Relaxed crystal structures

SrMgSi4O10 (P4/ncc), relaxed in r2SCAN:
{"group": "P4/ncc", "origin": 2, "cell": {"a": 7.471, "c": 15.5}, "sites": [["Sr", "4b", 0.75, 0.25, 0], ["Mg", "4c", 0.25, 0.25, 0.0825], ["Si", "16g", 0.5088, 0.9283, 0.1496], ["O", "8f", 0.9649, 0.0351, 0.25], ["O", "16g", 0.7124, -0.0025, 0.1302], ["O", "16g", 0.3681, 0.0135, 0.0853]]}

MgAl2Si10O24 (Cm), relaxed in r2SCAN:
{"group": "Cm", "cell": {"a": 13.017, "b": 12.874, "c": 9.263, "beta": 92.66}, "sites": [["Mg", "2a", 0, 0, 0], ["Al", "4b", 0.022, 0.2197, 0.0317], ["Si", "4b", 0.0961, 0.1253, 0.4679], ["Si", "4b", 0.1493, 0.1206, 0.7833], ["Si", "4b", 0.2236, 0.2192, 0.2246], ["Si", "4b", 0.3362, 0.1224, 0.9769], ["Si", "4b", 0.4026, 0.3816, 0.2817], ["O", "2a", 0.0947, 0, 0.4691], ["O", "2a", 0.1697, 0, 0.7544], ["O", "2a", 0.3538, 0, 0.9475], ["O", "2a", 0.8721, 0, 0.3185], ["O", "4b", 0.0575, 0.1252, 0.8987], ["O", "4b", 0.1135, 0.1717, 0.6302], ["O", "4b", 0.1272, 0.2628, 0.131], ["O", "4b", 0.1873, 0.1641, 0.3709], ["O", "4b", 0.2534, 0.1697, 0.8542], ["O", "4b", 0.2851, 0.1335, 0.1333], ["O", "4b", 0.3016, 0.3118, 0.2735], ["O", "4b", 0.4398, 0.1868, 0.9697], ["O", "4b", 0.4576, 0.3833, 0.1256], ["O", "4b", 0.4846, 0.3362, 0.4025]]}

MgSi10B2O24 (Cm), relaxed in r2SCAN:
{"group": "Cm", "cell": {"a": 12.362, "b": 12.24, "c": 9.077, "beta": 91.31}, "sites": [["Mg", "2a", 0.9957, 0, 0.9988], ["B", "4b", 0.024, 0.2128, 0.0333], ["Si", "4b", 0.0835, 0.1278, 0.4773], ["Si", "4b", 0.1558, 0.1286, 0.7882], ["Si", "4b", 0.2146, 0.2068, 0.2167], ["Si", "4b", 0.3562, 0.1267, 0.9697], ["Si", "4b", 0.3954, 0.3732, 0.2788], ["O", "2a", 0.0608, 0, 0.5037], ["O", "2a", 0.1731, 0, 0.7612], ["O", "2a", 0.3846, 0, 0.9332], ["O", "2a", 0.8721, 0, 0.3122], ["O", "4b", 0.0612, 0.133, 0.912], ["O", "4b", 0.1152, 0.1837, 0.6345], ["O", "4b", 0.1127, 0.2486, 0.121], ["O", "4b", 0.1791, 0.1403, 0.3617], ["O", "4b", 0.27, 0.1769, 0.8465], ["O", "4b", 0.2934, 0.1277, 0.1251], ["O", "4b", 0.2819, 0.3123, 0.272], ["O", "4b", 0.4611, 0.202, 0.9723], ["O", "4b", 0.4552, 0.372, 0.1188], ["O", "4b", 0.473, 0.3206, 0.4066]]}

MgAl2Si10O24 (P1), relaxed in r2SCAN:
{"group": "P1", "cell": {"a": 9.342, "b": 9.513, "c": 9.057, "alpha": 91.65, "beta": 91.24, "gamma": 94.41}, "sites": [["Mg", "1a", 0.1184, 0.1242, 0.081], ["Al", "1a", 0.0984, 0.3388, 0.8608], ["Al", "1a", 0.891, 0.6712, 0.1334], ["Si", "1a", 0.086, 0.8739, 0.3277], ["Si", "1a", 0.3324, 0.1002, 0.8709], ["Si", "1a", 0.3299, 0.8618, 0.0999], ["Si", "1a", 0.8694, 0.0861, 0.3237], ["Si", "1a", 0.8591, 0.3273, 0.105], ["Si", "1a", 0.9103, 0.1273, 0.6732], ["Si", "1a", 0.6679, 0.8914, 0.1262], ["Si", "1a", 0.6717, 0.1316, 0.9014], ["Si", "1a", 0.1295, 0.9143, 0.6759], ["Si", "1a", 0.1379, 0.6787, 0.8979], ["O", "1a", 1.0059, 0.271, 0.7055], ["O", "1a", -0.0304, 0.7481, 0.298], ["O", "1a", 0.2771, 0.0092, 0.7263], ["O", "1a", 0.737, -0.0217, 0.2727], ["O", "1a", 0.2913, 0.7349, -0.0165], ["O", "1a", 0.7204, 0.2707, 0.0024], ["O", "1a", 0.1417, 0.5141, 0.8655], ["O", "1a", 0.8678, 0.4898, 0.1378], ["O", "1a", 0.5011, 0.1346, 0.8677], ["O", "1a", 0.4954, 0.8809, 0.1451], ["O", "1a", 0.1239, 0.9084, 0.4988], ["O", "1a", 0.8826, 0.0962, 0.4985], ["O", "1a", 0.239, 0.231, 0.9081], ["O", "1a", 0.2366, 0.8607, 0.2465], ["O", "1a", 0.8599, 0.2388, 0.2566], ["O", "1a", 0.7278, 0.7425, 0.106], ["O", "1a", 0.7546, 0.1292, 0.7479], ["O", "1a", 0.1335, 0.7608, 0.7416], ["O", "1a", 0.002, 0.2751, 0.021], ["O", "1a", 0.0245, 0.0265, 0.2578], ["O", "1a", 0.2836, 0.0103, 0.022], ["O", "1a", 1.0103, 0.7254, 0.9974], ["O", "1a", 0.9947, 0.9958, 0.7379], ["O", "1a", 0.7048, 0.9914, 0.987]]}

MgAl2Si10O24 (P1), relaxed in r2SCAN:
{"group": "P1", "cell": {"a": 8.866, "b": 8.799, "c": 8.736, "alpha": 89.86, "beta": 89.85, "gamma": 91.1}, "sites": [["Mg", "1a", 0.2538, 0.2382, 0.2156], ["Al", "1a", 0.2472, 0.5021, 1.0076], ["Al", "1a", 0.7557, -0.0086, 0.5038], ["Si", "1a", 0.4935, 0.2477, -0.0105], ["Si", "1a", 0.5166, 0.0075, 0.2535], ["Si", "1a", 0.2501, 0.0037, 0.4914], ["Si", "1a", 0.0082, 0.2487, 0.5094], ["Si", "1a", -0.0083, 0.4846, 0.2527], ["Si", "1a", 0.7501, 0.5022, -0.0155], ["Si", "1a", 0.506, 0.7488, 0.0078], ["Si", "1a", 0.4892, -0.0157, 0.7492], ["Si", "1a", -0.0082, 0.7476, 0.4788], ["Si", "1a", 0.004, 0.5071, 0.7452], ["O", "1a", 0.1677, 0.1674, 0.433], ["O", "1a", 0.8422, 0.8311, 0.4365], ["O", "1a", 0.8957, 0.1197, 0.5623], ["O", "1a", 0.1308, 0.8683, 0.5066], ["O", "1a", 0.4553, 0.1558, 0.1532], ["O", "1a", 0.4451, 0.8434, 0.8615], ["O", "1a", 0.552, 0.8708, 0.1401], ["O", "1a", 0.527, 0.1318, 0.8558], ["O", "1a", 0.1439, 0.4226, 0.1689], ["O", "1a", 0.8464, 0.4643, 0.8332], ["O", "1a", 0.1298, 0.5545, 0.8656], ["O", "1a", 0.8602, 0.5146, 0.1316], ["O", "1a", 0.6579, 0.657, 0.9641], ["O", "1a", 0.3325, 0.3264, 0.9788], ["O", "1a", 0.377, 0.6349, 0.067], ["O", "1a", 0.6329, 0.3618, 0.0158], ["O", "1a", 0.972, 0.6453, 0.6306], ["O", "1a", 0.9434, 0.3479, 0.3681], ["O", "1a", 0.0597, 0.3606, 0.6461], ["O", "1a", 0.042, 0.6371, 0.3394], ["O", "1a", 0.6289, 0.9464, 0.6468], ["O", "1a", 0.3593, 0.9732, 0.3467], ["O", "1a", 0.652, 0.0657, 0.3533], ["O", "1a", 0.3406, 0.0299, 0.6477]]}

LiMgAl3Si9O24 (R3), relaxed in r2SCAN:
{"group": "R3", "cell": {"a": 12.438, "c": 15.008}, "sites": [["Mg", "3a", 0, 0, 0.2342], ["Li", "3a", 0, 0, 0.7454], ["Al", "9b", -0.0051, 0.7485, 0.7559], ["Si", "9b", 0.0078, 0.2513, 0.2455], ["Si", "9b", 0.2489, 0.2452, 0.2578], ["Si", "9b", 0.75, 0.7596, 0.744], ["O", "9b", 0.9032, 0.816, 0.2512], ["O", "9b", 0.1321, 0.2521, 0.2123], ["O", "9b", 0.1417, 0.2772, 0.7106], ["O", "9b", 0.8984, 0.8154, 0.7527], ["O", "9b", 0.3529, 0.9813, 0.5077], ["O", "9b", 0.6095, 0.9647, 0.5318], ["O", "9b", 0.0212, 0.3072, 0.343], ["O", "9b", 0.2623, 0.28, 0.3599]]}

MgAlSi10BO24 (P1), relaxed in r2SCAN:
{"group": "P1", "cell": {"a": 9.292, "b": 9.181, "c": 8.994, "alpha": 91.72, "beta": 91.88, "gamma": 94.4}, "sites": [["Mg", "1a", 0.1224, 0.1317, 0.0839], ["B", "1a", 0.0929, 0.331, 0.8704], ["Al", "1a", 0.8932, 0.6801, 0.1274], ["Si", "1a", 0.0902, 0.8734, 0.3279], ["Si", "1a", 0.326, 0.1098, 0.8686], ["Si", "1a", 0.3306, 0.8562, 0.0965], ["Si", "1a", 0.8756, 0.0922, 0.3269], ["Si", "1a", 0.8625, 0.335, 0.0922], ["Si", "1a", 0.9172, 0.1324, 0.682], ["Si", "1a", 0.6672, 0.8987, 0.1296], ["Si", "1a", 0.6662, 0.1466, 0.8938], ["Si", "1a", 0.1295, 0.9018, 0.6773], ["Si", "1a", 0.1387, 0.6578, 0.8966], ["O", "1a", 0.0176, 0.2757, 0.737], ["O", "1a", 0.9647, 0.7522, 0.298], ["O", "1a", 0.2749, 0.0039, 0.7297], ["O", "1a", 0.7419, 0.9762, 0.2834], ["O", "1a", 0.2945, 0.7213, 0.9805], ["O", "1a", 0.721, 0.2954, -0.0154], ["O", "1a", 0.1327, 0.483, 0.8759], ["O", "1a", 0.8759, 0.4972, 0.1442], ["O", "1a", 0.4947, 0.1536, 0.8585], ["O", "1a", 0.4951, 0.8786, 0.151], ["O", "1a", 0.1308, 0.9029, 0.4998], ["O", "1a", 0.8993, 0.1228, 0.5017], ["O", "1a", 0.2251, 0.2405, 0.9065], ["O", "1a", 0.2366, 0.8525, 0.2427], ["O", "1a", 0.859, 0.2382, 0.2401], ["O", "1a", 0.7295, 0.7489, 0.0909], ["O", "1a", 0.755, 0.131, 0.7438], ["O", "1a", 0.1355, 0.7389, 0.736], ["O", "1a", 0.0055, 0.2804, 0.0077], ["O", "1a", 0.0323, 0.0334, 0.2617], ["O", "1a", 0.2871, 0.0139, 0.022], ["O", "1a", 0.0163, 0.7239, 0.9919], ["O", "1a", 0.9922, 0.9857, 0.7358], ["O", "1a", 0.6959, 1.0113, 0.9961]]}

MgAl2Si10O24 (P1), relaxed in PBEsol:
{"group": "P1", "cell": {"a": 9.382, "b": 9.448, "c": 9.136, "alpha": 91.28, "beta": 92.11, "gamma": 93.02}, "sites": [["Mg", "1a", 0.1128, 0.1213, 0.0736], ["Al", "1a", 0.0907, 0.3363, 0.8594], ["Al", "1a", 0.6731, 0.1438, 0.8977], ["Si", "1a", 0.9017, 0.6713, 0.1363], ["Si", "1a", 0.0956, 0.8733, 0.3269], ["Si", "1a", 0.3281, 0.0933, 0.87], ["Si", "1a", 0.337, 0.8577, 0.1047], ["Si", "1a", 0.8715, 0.0874, 0.3214], ["Si", "1a", 0.8565, 0.3357, 0.1041], ["Si", "1a", 0.9065, 0.1337, 0.6685], ["Si", "1a", 0.6793, 0.8966, 0.1274], ["Si", "1a", 0.1261, 0.9128, 0.6779], ["Si", "1a", 0.1391, 0.673, 0.9039], ["O", "1a", 0.0011, 0.2786, 0.7011], ["O", "1a", 0.9862, 0.74, 0.2847], ["O", "1a", 0.2758, 0.0011, 0.724], ["O", "1a", 0.7408, 0.9732, 0.2827], ["O", "1a", 0.2858, 0.7242, 0.9997], ["O", "1a", 0.7203, 0.3005, -0.0005], ["O", "1a", 0.1457, 0.5098, 0.8673], ["O", "1a", 0.8785, 0.5022, 0.1541], ["O", "1a", 0.4903, 0.1353, 0.8731], ["O", "1a", 0.5059, 0.8676, 0.1387], ["O", "1a", 0.1177, 0.8917, 0.5006], ["O", "1a", 0.8993, 0.1006, 0.4926], ["O", "1a", 0.2236, 0.2188, 0.9078], ["O", "1a", 0.2502, 0.8612, 0.256], ["O", "1a", 0.8578, 0.2414, 0.253], ["O", "1a", 0.7489, 0.7419, 0.1162], ["O", "1a", 0.7511, 0.1342, 0.7303], ["O", "1a", 0.1275, 0.7602, 0.7531], ["O", "1a", 0.002, 0.2855, 0.0254], ["O", "1a", 0.0262, 0.0215, 0.253], ["O", "1a", 0.2799, 0.0008, 0.0223], ["O", "1a", 0.002, 0.7119, 0.0003], ["O", "1a", 0.9945, 0.9996, 0.7368], ["O", "1a", 0.7242, 0.997, 0.9981]]}

MgAl2Si10O24 (P1), relaxed in PBEsol:
{"group": "P1", "cell": {"a": 8.865, "b": 8.846, "c": 8.863, "alpha": 89.99, "beta": 89.62, "gamma": 90.93}, "sites": [["Mg", "1a", 0.252, 0.2537, 0.2154], ["Al", "1a", 0.2481, 0.5042, 0.0091], ["Al", "1a", 0.7522, 0.4997, 0.9824], ["Si", "1a", 0.751, 0.9924, 0.5045], ["Si", "1a", 0.4947, 0.246, 1.0101], ["Si", "1a", 0.5086, -0.0104, 0.2525], ["Si", "1a", 0.2501, 0.001, 0.4904], ["Si", "1a", 0.0068, 0.2485, 0.4915], ["Si", "1a", 0.9932, 0.5029, 0.254], ["Si", "1a", 0.506, 0.7509, -0.0123], ["Si", "1a", 0.4877, 1.0018, 0.7491], ["Si", "1a", 0.9914, 0.7469, 0.5026], ["Si", "1a", 0.0047, 0.4852, 0.7456], ["O", "1a", 0.1645, 0.1584, 0.4193], ["O", "1a", 0.8332, 0.8333, 0.4776], ["O", "1a", 0.8807, 0.1216, 0.5308], ["O", "1a", 0.1229, 0.8765, 0.5286], ["O", "1a", 0.4501, 0.1468, 0.1712], ["O", "1a", 0.4466, 0.8515, 0.843], ["O", "1a", 0.5502, 0.871, 0.1252], ["O", "1a", 0.5178, 0.1387, 0.8658], ["O", "1a", 0.1542, 0.4467, 0.1821], ["O", "1a", 0.8521, 0.4335, 0.8271], ["O", "1a", 0.1411, 0.5278, 0.8542], ["O", "1a", 0.8717, 0.5401, 0.1325], ["O", "1a", 0.6512, 0.6601, 0.9389], ["O", "1a", 0.3295, 0.3221, 1.0054], ["O", "1a", 0.3677, 0.6505, 0.0503], ["O", "1a", 0.6324, 0.353, 0.0443], ["O", "1a", 0.9751, 0.6356, 0.643], ["O", "1a", 0.9462, 0.3539, 0.3576], ["O", "1a", 0.0618, 0.3454, 0.6333], ["O", "1a", 0.0348, 0.6513, 0.3544], ["O", "1a", 0.6392, 0.983, 0.6482], ["O", "1a", 0.3601, 0.945, 0.3551], ["O", "1a", 0.6521, 0.0323, 0.3561], ["O", "1a", 0.3471, 0.0461, 0.6376]]}

MgAl2Si10O24 (P1), relaxed in PBEsol:
{"group": "P1", "cell": {"a": 8.717, "b": 8.849, "c": 8.772, "alpha": 91.25, "beta": 89.88, "gamma": 89.18}, "sites": [["Mg", "1a", 0.277, 0.2845, 0.2433], ["Al", "1a", 0.2452, 0.5246, 0.0314], ["Al", "1a", 0.75, 0.4807, 0.9585], ["Si", "1a", 0.7498, 1.0024, 0.5264], ["Si", "1a", 0.5055, 0.2464, 0.0196], ["Si", "1a", 0.525, 0.9851, 0.2502], ["Si", "1a", 0.2438, -0.0062, 0.4713], ["Si", "1a", 0.0043, 0.2489, 0.4781], ["Si", "1a", 0.9711, 0.4978, 0.2535], ["Si", "1a", 0.4898, 0.7523, 0.98], ["Si", "1a", 0.4648, 0.0119, 0.7491], ["Si", "1a", 0.9839, 0.7474, 0.5189], ["Si", "1a", 0.0228, 0.489, 0.7395], ["O", "1a", 0.1665, 0.1581, 0.4048], ["O", "1a", 0.8251, 0.8386, 0.5597], ["O", "1a", 0.8866, 0.1254, 0.5376], ["O", "1a", 0.1111, 0.872, 0.4719], ["O", "1a", 0.472, 0.1531, 0.1856], ["O", "1a", 0.4709, 0.8476, 0.8218], ["O", "1a", 0.5596, 0.8721, 0.1101], ["O", "1a", 0.4434, 0.1403, 0.8814], ["O", "1a", 0.1542, 0.472, 0.2099], ["O", "1a", 0.8484, 0.4658, 0.7864], ["O", "1a", 0.1443, 0.4742, 0.8735], ["O", "1a", 0.8722, 0.5281, 0.1078], ["O", "1a", 0.6043, 0.6146, 0.9494], ["O", "1a", 0.3766, 0.3739, 0.0622], ["O", "1a", 0.3236, 0.7013, 0.039], ["O", "1a", 0.6745, 0.3021, 0.0006], ["O", "1a", 1.0469, 0.6546, 0.6611], ["O", "1a", 0.9299, 0.3373, 0.3367], ["O", "1a", 0.0714, 0.3595, 0.6067], ["O", "1a", -0.0474, 0.6372, 0.3747], ["O", "1a", 0.6184, 1.0447, 0.6504], ["O", "1a", 0.376, 0.941, 0.3516], ["O", "1a", 0.6749, 0.0048, 0.3564], ["O", "1a", 0.3156, 0.0288, 0.6368]]}

MgGaAlSi10O24 (P1), relaxed in PBEsol:
{"group": "P1", "cell": {"a": 9.144, "b": 9.171, "c": 9.138, "alpha": 90.55, "beta": 91.46, "gamma": 91}, "sites": [["Mg", "1a", -0.0063, 0.0081, -0.0018], ["Al", "1a", 0.0925, 0.3279, 0.8576], ["Ga", "1a", 0.6721, 0.1457, 0.9016], ["Si", "1a", 0.9108, 0.6699, 0.1421], ["Si", "1a", 0.0955, 0.8625, 0.327], ["Si", "1a", 0.3239, 0.0906, 0.8632], ["Si", "1a", 0.3287, 0.8643, 0.0936], ["Si", "1a", 0.8633, 0.0875, 0.3229], ["Si", "1a", 0.8614, 0.3253, 0.0928], ["Si", "1a", 0.9038, 0.1426, 0.6649], ["Si", "1a", 0.6792, 0.9014, 0.1365], ["Si", "1a", 0.131, 0.9113, 0.6749], ["Si", "1a", 0.1364, 0.6771, 0.9121], ["O", "1a", -0.0013, 0.2876, 0.6945], ["O", "1a", 1.0033, 0.7123, 0.2926], ["O", "1a", 0.2799, 0.0026, 0.7101], ["O", "1a", 0.7153, 0.9899, 0.2905], ["O", "1a", 0.2897, 0.715, 1.0025], ["O", "1a", 0.7065, 0.3114, 0.0072], ["O", "1a", 0.1059, 0.5097, 0.8968], ["O", "1a", 0.9038, 0.4965, 0.1237], ["O", "1a", 0.4917, 0.0733, 0.8972], ["O", "1a", 0.5031, 0.8823, 0.1189], ["O", "1a", 0.1118, 0.886, 0.5006], ["O", "1a", 0.9006, 0.0972, 0.4932], ["O", "1a", 0.2619, 0.2501, 0.8665], ["O", "1a", 0.2544, 0.8628, 0.2536], ["O", "1a", 0.8592, 0.2472, 0.2529], ["O", "1a", 0.7491, 0.7388, 0.1434], ["O", "1a", 0.7405, 0.1397, 0.7203], ["O", "1a", 0.1321, 0.755, 0.7539], ["O", "1a", -0.0122, 0.2383, -0.0003], ["O", "1a", 0.0016, -0.0037, 0.2459], ["O", "1a", 0.2401, -0.0062, -0.0005], ["O", "1a", 0.0025, 0.7553, 0.0094], ["O", "1a", 0.9951, 1.0028, 0.7499], ["O", "1a", 0.7674, 0.9922, 0.0105]]}
